Relaxed point defects in CaZr4O9 (C2/m)

Each is one defect in a periodic cell, named by the atoms that it adds and removes. Nearby atoms may have rearranged, and its site needn't be the most stable one. Unless it was free, the lattice is the bulk crystal's, which may come from another functional.

One interstitial Cl atom (Ca8ClO72Zr32, charge +3), loosely relaxed in r2SCAN:
113
Lattice="-0.2296 -6.9457 6.1292 0.2296 -6.9457 -6.1292 16.3404 -5.2093 -0.0392" pbc="T T T"
Zr 9.843 -10.427 -5.421
Cl 1.786 -6.712 -5.184
O 5.826 -8.748 -5.06
O 12.597 -10.364 -4.991
Zr 3.795 -8.83 -4.836
O 10.58 -8.646 -4.666
O 15.39 -12.227 -4.52
Zr 13.421 -12.089 -4.228
O 4.389 -6.941 -3.802
O 2.221 -5.637 -3.794
O 4.431 -10.453 -3.658
Zr 6.519 -10.434 -3.709
Zr 6.487 -6.956 -3.675
Ca 16.349 -10.457 -3.334
O 2.5 -8.75 -3.272
Ca 0.206 -8.643 -3.265
O 9.338 -6.95 -3.26
O 9.446 -10.432 -3.234
O 7.242 -12.182 -2.914
O 7.234 -8.702 -2.896
O 14.132 -10.391 -2.818
Zr 10.153 -12.185 -2.46
Zr 10.155 -8.653 -2.476
O 12.262 -8.544 -2.478
O 14.439 -14.227 -2.379
O 12.251 -12.245 -2.437
Zr 2.913 -7.021 -1.952
O 1.062 -3.672 -1.969
Zr 2.994 -10.425 -1.87
O 0.904 -6.971 -1.918
O 1.029 -10.429 -1.838
Zr 3.011 -3.29 -1.777
O 5.864 -13.896 -1.527
O 6.006 -10.457 -1.505
O 6.031 -6.946 -1.515
O 3.603 -5.203 -1.258
Zr 12.969 -10.432 -1.1
O 3.796 -8.648 -1.074
O 10.818 -6.944 -1.051
O 10.858 -13.896 -1.019
Zr 12.913 -13.79 -1.031
O 10.934 -10.416 -1.014
Zr 12.876 -7.01 -1.006
O 3.704 -12.24 -0.92
O 8.867 -12.154 -0.771
O 8.871 -8.711 -0.773
O 8.853 -15.585 -0.743
Zr 6.816 -12.159 -0.728
Zr 6.804 -8.711 -0.743
Zr 6.831 -5.196 -0.749
O 8.877 -5.235 -0.737
Ca 15.648 -15.428 -0.6
O 14.001 -12.092 -0.409
Ca 16.021 -8.14 -0.417
O 13.831 -8.754 -0.343
O 13.486 -15.611 -0.231
O 13.34 -5.161 -0.234
Ca 16.318 -11.687 -0.096
O 2.604 -10.357 0.371
O 2.433 -6.934 0.351
O 2.542 -3.491 0.378
O 7.468 -13.882 0.667
Zr 9.538 -13.891 0.667
O 7.52 -10.422 0.674
Zr 9.567 -10.419 0.662
O 7.509 -6.972 0.65
Zr 9.575 -6.949 0.65
O 7.567 -3.478 0.705
O 5.538 -5.142 0.927
O 5.622 -12.1 1.041
O 5.552 -8.785 1.022
Zr 3.489 -5.222 1.018
Zr 3.627 -11.977 1.135
Zr 3.504 -8.653 1.066
O 12.701 -7.064 1.216
O 12.817 -13.764 1.268
O 12.836 -10.447 1.309
O 10.323 -12.163 1.442
O 10.309 -8.679 1.446
O 10.411 -5.249 1.468
O 15.331 -15.58 1.642
O 15.544 -8.758 1.67
Zr 13.297 -15.689 1.923
O 15.554 -12.161 1.885
Zr 13.535 -12.118 2.126
Zr 13.525 -8.678 2.083
O 4.325 -6.931 2.266
Zr 6.281 -10.415 2.448
Zr 6.4 -6.963 2.38
O 4.142 -10.511 2.526
O 9.115 -10.427 2.837
O 2.362 -5.312 2.801
Ca 0.114 -8.763 2.882
O 2.412 -8.629 2.873
O 9.101 -6.934 2.869
Ca 0.125 -5.148 2.968
O 7 -12.147 3.234
O 7.025 -8.67 3.246
Zr 9.909 -12.16 3.613
O 12.019 -12.143 3.622
O 11.966 -8.754 3.611
Zr 9.879 -8.693 3.618
O 14.304 -10.399 3.909
Zr 3.234 -6.908 3.986
O 14.453 -13.676 4.094
O 0.994 -6.959 4.402
O 5.761 -10.38 4.651
O 10.475 -10.419 5.018
Zr 12.475 -10.352 5.037
O 3.425 -8.473 5.318
Ca 15.232 -11.92 5.431
Zr 6.583 -8.669 5.435
O 0.789 -7.934 5.491

One interstitial Cl atom (Ca8ClO72Zr32, atomic moments summing to 0.8 μB), loosely relaxed in r2SCAN:
113
Lattice="-0.2296 -6.9457 6.1292 0.2296 -6.9457 -6.1292 16.3404 -5.2093 -0.0392" pbc="T T T"
Zr 9.811 -10.393 -5.47
Cl 1.725 -6.552 -5.353
O 5.747 -8.694 -5.124
O 12.832 -10.27 -5.023
Zr 3.658 -8.829 -4.936
O 10.543 -8.651 -4.688
O 15.397 -11.941 -4.543
Zr 13.482 -12.123 -4.218
O 4.334 -6.913 -3.819
O 4.418 -10.402 -3.697
Zr 6.481 -10.396 -3.712
Zr 6.423 -6.924 -3.725
Ca 0.162 -8.573 -3.397
O 2.485 -8.698 -3.29
O 9.407 -6.899 -3.286
O 2.566 -5.054 -3.252
O 9.426 -10.401 -3.237
Ca 0.2 -5.199 -3.221
O 7.268 -12.131 -2.92
O 7.227 -8.654 -2.943
O 14.185 -13.823 -2.835
O 14.24 -10.28 -2.721
Zr 10.168 -12.125 -2.465
Zr 10.153 -8.637 -2.504
O 12.226 -8.587 -2.521
O 12.221 -12.089 -2.44
Zr 2.963 -6.901 -1.991
Zr 2.913 -10.356 -1.88
O 0.946 -6.883 -1.92
O 1.01 -3.508 -1.897
Zr 2.991 -3.437 -1.901
O 0.915 -10.212 -1.777
O 6.022 -13.856 -1.509
O 6.034 -10.411 -1.507
O 6.06 -6.927 -1.529
Zr 12.976 -13.856 -1.158
Zr 13.019 -10.439 -1.091
O 3.781 -8.609 -1.084
Zr 12.821 -7.017 -1.122
O 10.791 -6.9 -1.101
O 3.826 -5.25 -1.07
O 10.919 -13.914 -1.04
O 10.937 -10.356 -0.995
O 3.568 -12.225 -0.947
O 8.874 -15.568 -0.77
O 8.898 -12.148 -0.763
O 8.882 -8.669 -0.771
O 8.866 -5.169 -0.766
Zr 6.824 -12.133 -0.731
Zr 6.818 -8.663 -0.746
Zr 6.807 -5.176 -0.743
O 14.008 -12.189 -0.452
O 13.865 -8.66 -0.36
Ca 16.024 -16.337 -0.288
O 13.855 -15.526 -0.34
O 13.388 -5.256 -0.255
Ca 0.035 -7.643 -0.117
Ca 0.129 -3.801 0.025
O 2.549 -3.592 0.33
O 2.527 -10.311 0.375
O 2.387 -6.946 0.389
O 0.528 -1.756 0.515
O 7.506 -13.867 0.702
Zr 9.582 -13.863 0.666
O 7.541 -10.394 0.668
Zr 9.598 -10.389 0.651
O 7.562 -6.914 0.697
Zr 9.618 -6.916 0.676
O 7.535 -3.428 0.702
O 5.576 -12.092 0.998
O 5.59 -8.634 0.989
O 5.583 -5.184 1.008
Zr 3.511 -8.624 1.071
O 12.469 -7.002 1.089
Zr 3.505 -5.251 1.069
O 12.717 -13.831 1.172
Zr 3.536 -11.938 1.199
O 12.856 -10.465 1.226
O 10.347 -12.117 1.433
O 10.391 -5.169 1.441
O 10.359 -8.68 1.457
O 15.494 -15.52 1.682
O 15.529 -12.128 1.736
O 15.327 -8.781 1.874
Zr 13.368 -8.583 1.902
Zr 13.479 -15.6 1.979
Zr 13.519 -12.222 2.01
Zr 6.322 -10.371 2.421
O 4.256 -10.346 2.441
O 4.207 -6.908 2.385
Zr 6.29 -6.91 2.411
O 2.309 -8.694 2.768
O 2.254 -5.099 2.756
O 9.125 -10.389 2.862
O 9.228 -6.921 2.874
Ca 0.063 -8.715 3.01
Ca 0.023 -5.2 2.994
O 6.967 -12.134 3.205
O 7.028 -8.63 3.217
O 14.137 -13.742 3.59
Zr 9.958 -12.105 3.622
O 12.035 -12.04 3.588
O 12.073 -8.78 3.63
Zr 9.958 -8.682 3.652
Zr 2.761 -6.896 3.999
O 0.808 -6.919 4.191
O 14.526 -10.61 4.251
O 5.8 -10.357 4.642
O 10.573 -10.382 5.06
Zr 12.671 -10.363 5.095
O 3.27 -8.469 5.245
Zr 6.585 -8.634 5.422
Ca 15.346 -12.472 5.467

One interstitial Cl atom (Ca8ClO72Zr32, charge +2, atomic moments summing to 0.9 μB), loosely relaxed in r2SCAN:
113
Lattice="-0.2296 -6.9457 6.1292 0.2296 -6.9457 -6.1292 16.3404 -5.2093 -0.0392" pbc="T T T"
Zr 9.825 -10.417 -5.414
Cl 1.772 -6.698 -5.289
O 5.775 -8.713 -5.071
O 12.629 -10.401 -4.996
Zr 3.715 -8.811 -4.873
O 10.582 -8.647 -4.673
O 15.397 -12.319 -4.53
Zr 13.442 -12.123 -4.226
O 4.338 -6.934 -3.775
O 4.401 -10.439 -3.706
Zr 6.485 -10.423 -3.707
Zr 6.437 -6.934 -3.687
Ca 0.172 -5.304 -3.433
O 2.503 -8.754 -3.256
O 9.36 -6.949 -3.263
O 9.457 -10.428 -3.222
Ca 0.238 -8.64 -3.213
O 2.539 -5.052 -3.217
O 7.224 -12.158 -2.876
O 14.183 -10.421 -2.855
O 7.214 -8.686 -2.913
Zr 10.159 -8.653 -2.477
O 12.263 -8.602 -2.481
O 14.432 -14.217 -2.352
Zr 10.162 -12.179 -2.448
O 12.259 -12.245 -2.443
O 0.982 -6.901 -1.986
Zr 2.985 -6.897 -1.956
O 0.897 -3.658 -1.974
Zr 2.936 -3.435 -1.886
O 1.046 -10.426 -1.814
Zr 3.01 -10.412 -1.826
O 5.813 -13.878 -1.498
O 5.957 -10.437 -1.502
O 6.025 -6.931 -1.525
Zr 13.037 -10.416 -1.115
O 3.793 -8.598 -1.064
O 10.833 -6.95 -1.061
Zr 12.881 -7.049 -1.056
O 10.843 -13.887 -1.028
Zr 12.902 -13.776 -1.018
O 10.976 -10.426 -0.992
O 3.784 -5.165 -1.032
O 3.64 -12.264 -0.859
O 8.856 -12.147 -0.771
Zr 6.791 -8.693 -0.755
O 8.873 -8.716 -0.785
O 8.839 -15.559 -0.736
Ca 15.566 -15.594 -0.71
Zr 6.777 -12.136 -0.701
Zr 6.808 -5.192 -0.741
O 8.867 -5.221 -0.736
O 14.016 -12.096 -0.421
O 13.967 -8.717 -0.413
O 13.405 -15.608 -0.227
Ca 16.278 -8.299 -0.162
O 13.361 -5.221 -0.249
Ca 0.006 -6.628 -0.105
O 2.597 -10.318 0.399
O 2.392 -6.893 0.379
O 2.356 -3.514 0.404
O 7.514 -10.426 0.646
Zr 9.573 -10.411 0.642
O 7.534 -6.955 0.644
Zr 9.593 -6.94 0.65
O 7.455 -13.858 0.678
Zr 9.527 -13.884 0.667
O 7.557 -3.441 0.729
O 5.597 -8.708 0.997
O 5.583 -5.148 0.994
O 5.567 -12.089 1.067
Zr 3.519 -8.614 1.069
Zr 3.488 -5.199 1.08
O 12.776 -13.763 1.231
O 12.686 -7.099 1.206
Zr 3.528 -11.937 1.267
O 12.908 -10.431 1.315
O 10.299 -12.147 1.441
O 10.302 -8.679 1.447
O 15.329 -15.665 1.534
O 10.404 -5.237 1.462
O 15.522 -8.777 1.806
Zr 13.315 -15.701 1.913
O 15.562 -12.147 1.867
Zr 13.537 -12.177 2.144
Zr 13.509 -8.674 2.114
O 4.322 -6.923 2.287
Zr 6.319 -10.384 2.441
Zr 6.394 -6.928 2.363
O 4.243 -10.351 2.516
Ca 0.04 -8.863 2.746
O 9.077 -10.403 2.835
O 2.355 -8.641 2.826
O 9.115 -6.92 2.864
O 2.38 -5.311 2.883
Ca 0.158 -5.194 2.981
O 7.009 -12.151 3.222
O 7.016 -8.621 3.255
Zr 9.878 -12.135 3.61
O 11.968 -12.054 3.611
O 11.964 -8.782 3.615
Zr 9.879 -8.682 3.626
O 14.217 -13.619 3.755
O 14.392 -10.417 4.072
Zr 3.298 -6.935 4.053
O 1 -7.087 4.318
O 5.842 -10.374 4.65
O 0.642 -8.269 4.942
O 10.456 -10.395 5.034
Zr 12.472 -10.397 5.057
O 3.387 -8.566 5.28
Ca 15.269 -12.066 5.445
Zr 6.561 -8.65 5.44

One O vacancy (Ca8O71Zr32), relaxed in r2SCAN:
111
Lattice="-0.2296 -6.9457 6.1292 -0.2296 -20.8371 6.1292 16.1109 -12.1549 6.09" pbc="T T T"
O 2.157 -5.185 2.678
Zr 2.761 -6.853 4.147
Zr 2.759 -10.512 4.152
O 0.786 -10.327 4.165
O 0.788 -7.037 4.163
O 0.772 -13.947 4.38
O 5.78 -10.402 4.63
O 3.373 -8.681 4.837
O 3.609 -12.128 4.941
O 10.594 -10.373 5.136
Zr 12.653 -10.398 5.079
Zr 6.544 -12.15 5.404
O 8.612 -12.155 5.374
Zr 6.547 -8.685 5.408
Ca -0.156 -10.432 6.136
O 2.5 -17.46 6.333
O 2.505 -13.796 6.334
O 2.271 -10.426 6.434
Ca 0.278 -17.33 6.507
Ca 0.286 -13.916 6.515
Zr 9.324 -17.395 6.837
Zr 9.314 -13.89 6.829
O 7.267 -10.422 6.841
O 7.273 -17.373 6.867
O 7.273 -13.887 6.86
O 5.271 -19.056 7.149
Zr 3.175 -15.629 7.067
O 5.312 -15.629 7.12
O 5.287 -12.192 7.149
Zr 3.224 -19.155 7.206
O 12.406 -17.192 7.196
O 12.416 -13.891 7.177
Zr 3.237 -12.102 7.206
O 10.199 -19.152 7.584
O 10.032 -15.637 7.596
O 10.033 -12.141 7.596
O 1.229 -15.626 7.755
O 15.072 -18.977 8.014
O 15.188 -15.596 8.008
Zr 13.224 -15.561 8.098
Zr 13.138 -18.881 8.196
O 3.945 -24.304 8.546
O 3.939 -20.849 8.546
Zr 5.997 -24.318 8.562
Zr 5.984 -20.829 8.573
Zr 5.918 -17.334 8.556
O 3.823 -17.228 8.574
O 3.834 -14.019 8.571
Zr 5.932 -13.921 8.558
O 1.949 -22.576 8.799
O 1.927 -19.129 8.814
O 8.92 -24.273 9.016
O 8.906 -20.834 9.02
O 8.956 -17.406 9.018
O 8.942 -13.89 9.033
O 13.361 -20.837 9.091
Ca 15.806 -20.837 9.153
O 6.725 -26.067 9.339
Ca -0.3 -22.573 9.274
O 6.73 -22.572 9.313
O 6.699 -19.076 9.34
Ca 15.986 -17.303 9.297
O 6.761 -15.633 9.33
O 13.685 -24.401 9.549
O 13.685 -17.272 9.546
Zr 9.649 -26.032 9.798
O 11.714 -26.048 9.758
Zr 9.667 -22.564 9.82
Zr 9.674 -19.113 9.825
Zr 9.654 -15.641 9.794
O 11.715 -15.625 9.759
O 11.716 -22.687 9.867
O 11.723 -18.988 9.868
Zr 2.53 -24.315 10.236
Zr 2.528 -20.832 10.24
O 0.545 -24.255 10.504
O 5.555 -27.8 10.751
O 5.594 -24.303 10.761
O 5.595 -20.843 10.768
Zr 12.369 -27.782 10.994
O 3.381 -26.075 11.067
O 3.305 -22.575 11.081
Zr 12.474 -20.837 11.125
Zr 12.417 -24.331 11.206
O 10.407 -20.836 11.225
O 10.339 -27.779 11.256
O 10.357 -24.361 11.258
O 8.38 -29.512 11.542
O 8.361 -26.053 11.534
Zr 6.294 -26.048 11.536
O 8.395 -22.575 11.511
Zr 6.335 -22.575 11.555
O 13.529 -22.518 11.746
O 13.532 -19.157 11.748
O 12.932 -29.317 12.192
O 12.933 -26.246 12.19
Ca -0.384 -27.767 12.265
O 2.04 -27.778 12.562
Zr 9.053 -27.781 12.943
Zr 9.101 -31.227 12.959
O 7.004 -27.775 12.975
O 5.016 -29.526 13.199
O 12.18 -31.427 13.327
Zr 2.951 -29.521 13.3
O 9.962 -29.473 13.721
O 14.96 -33.024 14.137
O 14.844 -29.642 14.144
Zr 12.996 -33.059 14.228
Zr 12.91 -29.738 14.327
Ca 15.757 -31.317 15.424
O 13.498 -34.728 15.65

N in place of one O atom (Ca8NO71Zr32, charge -1), loosely relaxed in r2SCAN:
112
Lattice="-0.2296 -6.9457 6.1292 0.2296 -6.9457 -6.1292 16.3404 -5.2093 -0.0392" pbc="T T T"
Zr 9.79 -10.453 -5.488
O 12.938 -10.475 -5.144
O 5.709 -8.697 -5.104
Zr 3.614 -8.638 -4.979
O 10.563 -8.718 -4.725
O 15.76 -12.282 -4.469
Zr 13.705 -12.212 -4.28
Zr 6.4 -10.45 -3.67
Zr 6.396 -6.977 -3.68
O 4.34 -10.485 -3.592
O 4.32 -6.994 -3.59
O 9.403 -10.452 -3.282
O 2.309 -8.767 -3.313
O 9.411 -6.981 -3.282
O 2.336 -5.243 -3.288
Ca 16.444 -10.478 -3.075
Ca 16.414 -13.954 -3.022
O 14.205 -13.965 -2.875
O 7.162 -12.184 -2.899
O 14.222 -10.462 -2.868
O 7.167 -8.71 -2.902
O 12.235 -12.197 -2.575
O 12.233 -8.726 -2.583
Zr 10.17 -12.19 -2.508
Zr 10.181 -8.718 -2.513
Zr 2.854 -10.471 -1.905
Zr 2.857 -7.002 -1.897
Zr 2.863 -3.546 -1.913
O 0.784 -10.534 -1.622
O 0.8 -7.051 -1.639
O 0.791 -3.589 -1.613
O 6.015 -13.928 -1.467
O 6.009 -10.441 -1.46
O 5.998 -6.979 -1.462
Zr 12.949 -13.917 -1.214
Zr 12.945 -10.435 -1.217
Zr 12.961 -6.959 -1.22
O 10.866 -13.926 -1.082
O 3.648 -12.165 -1.07
O 10.864 -10.456 -1.08
O 10.878 -6.976 -1.081
O 3.585 -8.709 -1.011
O 3.593 -5.264 -1.005
O 8.847 -15.664 -0.778
O 8.844 -12.188 -0.778
O 8.854 -8.714 -0.778
O 8.854 -5.246 -0.781
Zr 6.766 -12.187 -0.69
Zr 6.787 -8.711 -0.697
Zr 6.786 -5.248 -0.695
O 13.896 -15.657 -0.484
O 13.921 -12.167 -0.494
O 13.885 -8.698 -0.481
O 13.972 -5.204 -0.509
Ca 16.311 -18.013 -0.023
Ca 0.184 -5.8 0.086
Ca 0.313 -9.291 0.166
Ca 0.346 -2.292 0.157
N 2.325 -13.922 0.407
O 2.383 -10.417 0.462
O 2.337 -6.953 0.489
O 2.38 -3.484 0.476
Zr 9.561 -13.926 0.64
Zr 9.559 -10.456 0.642
Zr 9.568 -6.98 0.641
O 7.493 -13.919 0.725
O 7.486 -10.456 0.725
O 7.495 -6.976 0.722
O 7.49 -3.508 0.722
O 12.707 -13.931 0.979
O 5.456 -12.207 1.028
O 12.711 -10.464 0.988
O 5.484 -8.71 1.026
O 12.713 -6.967 0.979
O 5.477 -5.243 1.029
Zr 3.341 -12.225 1.129
Zr 3.413 -8.687 1.211
Zr 3.4 -5.219 1.204
O 10.334 -12.191 1.407
O 10.331 -8.717 1.406
O 10.33 -5.243 1.411
O 15.552 -15.759 1.604
O 15.557 -12.279 1.608
O 15.569 -8.782 1.594
Zr 13.482 -15.689 1.811
Zr 13.496 -12.213 1.81
Zr 13.499 -8.732 1.802
Zr 6.159 -10.459 2.454
O 4.103 -10.418 2.529
O 4.102 -6.987 2.513
Zr 6.169 -6.981 2.461
O 9.179 -10.456 2.845
O 2.05 -8.761 2.79
O 9.171 -6.981 2.848
O 2.078 -5.251 2.817
Ca 16.203 -10.461 3.047
Ca 16.171 -13.968 3.094
O 13.971 -13.954 3.237
O 6.936 -12.192 3.225
O 13.996 -10.458 3.246
O 6.931 -8.724 3.226
O 12 -8.728 3.548
Zr 9.952 -12.192 3.616
O 12.014 -12.188 3.555
Zr 9.945 -8.718 3.616
Zr 2.566 -7.002 4.328
O 0.489 -7.053 4.439
O 5.777 -10.464 4.668
Zr 12.713 -10.436 4.896
O 10.634 -10.455 5.048
O 3.407 -8.76 5.053
Zr 6.546 -8.72 5.432

N in place of one O atom (Ca8NO71Zr32, charge +1), loosely relaxed in r2SCAN:
112
Lattice="-0.2296 -6.9457 6.1292 0.2296 -6.9457 -6.1292 16.3404 -5.2093 -0.0392" pbc="T T T"
Zr 9.817 -10.384 -5.478
N 2.2 -6.64 -5.183
O 12.967 -10.398 -5.136
O 5.703 -8.626 -5.085
Zr 3.627 -8.568 -4.831
O 10.585 -8.643 -4.701
O 15.676 -12.091 -4.43
Zr 13.663 -12.119 -4.249
O 2.061 -5.866 -3.876
Zr 6.402 -10.365 -3.683
O 4.331 -10.345 -3.597
O 4.368 -6.888 -3.59
Zr 6.442 -6.904 -3.646
O 9.408 -10.38 -3.284
O 9.389 -6.905 -3.259
O 2.364 -8.661 -3.19
Ca 16.403 -10.422 -3.079
Ca 0.136 -8.649 -3.104
O 7.177 -12.105 -2.923
O 14.222 -10.351 -2.85
O 7.173 -8.65 -2.881
O 14.254 -13.874 -2.788
Zr 10.152 -12.119 -2.51
O 12.226 -12.128 -2.55
Zr 10.183 -8.645 -2.498
O 12.253 -8.64 -2.549
Zr 2.888 -10.355 -1.891
Zr 2.812 -6.976 -1.831
O 0.921 -3.43 -1.755
Zr 2.931 -3.17 -1.731
O 0.844 -10.347 -1.649
O 0.759 -6.863 -1.58
O 6.031 -13.852 -1.47
O 5.998 -10.392 -1.456
O 6.014 -6.896 -1.442
Zr 12.884 -13.891 -1.21
Zr 12.933 -10.401 -1.214
Zr 12.973 -6.956 -1.23
O 3.421 -5.11 -1.228
O 10.834 -13.864 -1.078
O 10.864 -10.379 -1.076
O 10.888 -6.917 -1.068
O 3.582 -12.174 -1.01
O 3.679 -8.668 -1.007
O 8.867 -15.615 -0.761
O 8.86 -12.112 -0.764
O 8.853 -8.64 -0.766
O 8.869 -5.171 -0.762
Zr 6.813 -12.113 -0.7
Zr 6.792 -8.651 -0.691
Zr 6.801 -5.146 -0.7
O 13.891 -15.584 -0.461
O 13.934 -12.148 -0.506
O 14.026 -8.699 -0.516
O 13.99 -5.222 -0.512
Ca 15.919 -13.371 -0.191
Ca 16.196 -9.78 -0.118
Ca 16.177 -6.17 -0.095
Ca 0.454 -11.628 0.158
O 2.533 -6.915 0.409
O 2.491 -3.373 0.431
O 2.442 -10.398 0.472
Zr 9.573 -6.912 0.646
O 7.507 -13.871 0.731
Zr 9.575 -13.858 0.669
O 7.499 -10.37 0.741
Zr 9.568 -10.384 0.663
O 7.484 -6.9 0.723
O 7.497 -3.43 0.716
O 12.742 -13.841 1.009
O 5.545 -12.118 1.035
O 12.74 -10.368 0.986
O 12.759 -6.936 0.987
O 5.453 -5.121 0.97
Zr 3.507 -12.091 1.129
O 5.479 -8.699 1.065
Zr 3.437 -8.648 1.145
Zr 3.414 -5.135 1.07
O 10.362 -12.124 1.425
O 10.342 -8.644 1.423
O 10.362 -5.185 1.423
O 15.596 -15.549 1.572
O 15.545 -12.06 1.595
O 15.561 -8.589 1.622
Zr 13.527 -15.588 1.82
Zr 13.476 -12.091 1.869
Zr 13.492 -8.636 1.881
Zr 6.152 -10.378 2.48
O 4.154 -6.876 2.457
Zr 6.238 -6.913 2.462
O 4.025 -10.465 2.572
O 2.126 -5.118 2.728
O 9.191 -10.397 2.862
O 2.198 -8.601 2.857
O 9.141 -6.914 2.852
Ca 16.211 -10.353 3.034
Ca -0.061 -8.64 2.997
O 6.953 -8.664 3.248
O 14.065 -13.866 3.278
O 6.931 -12.083 3.267
O 14.001 -10.363 3.269
Zr 9.973 -12.125 3.638
O 12.045 -12.145 3.576
Zr 9.935 -8.653 3.624
O 12.007 -8.639 3.568
Zr 2.659 -6.792 3.983
O 0.646 -6.812 4.434
O 5.669 -10.34 4.699
Zr 12.754 -10.408 4.942
O 10.671 -10.398 5.059
O 3.184 -8.309 5.306
Zr 6.576 -8.634 5.461

N in place of one O atom (Ca8NO71Zr32, charge +3), loosely relaxed in r2SCAN:
112
Lattice="-0.2296 -6.9457 6.1292 0.2296 -6.9457 -6.1292 16.3404 -5.2093 -0.0392" pbc="T T T"
Zr 9.788 -10.38 -5.475
O 12.975 -10.375 -5.1
O 5.662 -8.591 -4.995
Zr 3.607 -8.685 -4.813
O 10.565 -8.647 -4.7
O 15.602 -12.191 -4.448
Zr 13.609 -12.124 -4.211
Zr 6.421 -10.353 -3.66
Zr 6.322 -6.87 -3.656
O 4.124 -6.749 -3.662
O 4.32 -10.353 -3.591
O 9.367 -10.39 -3.267
O 9.395 -6.903 -3.272
O 2.39 -8.647 -3.153
Ca 0.145 -5.265 -3.238
Ca 0.151 -8.65 -3.131
O 7.138 -12.129 -2.879
O 7.14 -8.593 -2.88
O 14.261 -13.912 -2.765
O 14.296 -10.347 -2.78
Zr 10.149 -12.121 -2.486
O 12.247 -12.125 -2.495
Zr 10.165 -8.645 -2.506
O 12.261 -8.624 -2.541
O 0.992 -3.507 -1.857
Zr 2.86 -10.36 -1.847
O 0.836 -10.352 -1.723
Zr 2.94 -7.032 -1.741
O 0.897 -6.797 -1.713
Zr 2.981 -3.224 -1.707
O 6.027 -10.381 -1.471
O 5.892 -6.879 -1.473
O 5.767 -13.838 -1.425
Zr 12.927 -13.899 -1.167
Zr 12.943 -10.407 -1.178
Zr 12.929 -6.94 -1.217
O 3.479 -5.141 -1.193
O 10.856 -13.875 -1.066
O 10.87 -10.376 -1.063
O 10.86 -6.899 -1.075
O 3.759 -8.704 -0.968
O 3.707 -12.047 -0.908
O 8.824 -15.576 -0.756
O 8.833 -12.133 -0.765
O 8.838 -8.647 -0.77
O 8.844 -5.146 -0.756
Zr 6.774 -12.106 -0.669
Zr 6.773 -8.635 -0.72
Zr 6.773 -5.137 -0.721
O 13.946 -15.622 -0.451
O 14.019 -12.139 -0.475
O 14.004 -8.656 -0.503
O 13.943 -5.193 -0.5
Ca 16.101 -9.755 -0.298
Ca 16.155 -16.692 -0.163
Ca 16.073 -13.196 -0.207
Ca 15.92 -6.364 -0.109
N 1.85 -13.908 0.443
O 2.508 -6.942 0.443
O 2.383 -10.283 0.479
O 2.433 -3.439 0.472
Zr 9.582 -6.9 0.636
O 7.438 -13.855 0.719
Zr 9.532 -13.854 0.669
O 7.482 -10.395 0.736
Zr 9.553 -10.372 0.663
O 7.473 -6.895 0.66
O 7.463 -3.384 0.711
O 12.813 -10.385 1.031
O 12.757 -6.941 1.005
O 5.458 -5.072 0.966
O 12.805 -13.833 1.054
O 5.498 -12.096 1.073
Zr 3.42 -11.996 1.099
O 5.499 -8.739 1.078
Zr 3.425 -5.162 1.127
O 1.426 -12.76 1.205
Zr 3.449 -8.643 1.197
O 10.325 -12.111 1.424
O 10.332 -8.628 1.435
O 10.369 -5.18 1.441
O 15.558 -15.539 1.618
O 15.602 -8.595 1.562
O 15.645 -12.098 1.673
Zr 13.503 -15.589 1.894
Zr 13.554 -12.102 1.932
Zr 13.516 -8.633 1.913
O 4.28 -6.87 2.387
Zr 6.358 -6.915 2.408
Zr 6.165 -10.378 2.475
O 3.974 -10.496 2.552
O 9.152 -10.371 2.869
O 9.082 -6.903 2.857
O 2.266 -5.259 2.909
Ca 0.014 -5.121 2.941
Ca 0.033 -8.73 2.951
O 2.302 -8.467 2.997
O 6.918 -12.101 3.26
O 6.912 -8.633 3.304
O 14.15 -13.813 3.383
O 14.13 -10.368 3.353
Zr 9.949 -12.109 3.619
O 12.044 -12.118 3.567
O 12.023 -8.671 3.592
Zr 9.931 -8.64 3.638
Zr 3.224 -6.834 4.138
O 5.658 -10.34 4.678
Zr 12.711 -10.405 4.939
O 10.637 -10.385 5.066
O 1.106 -6.768 5.202
O 3.399 -8.491 5.343
Zr 6.525 -8.624 5.484
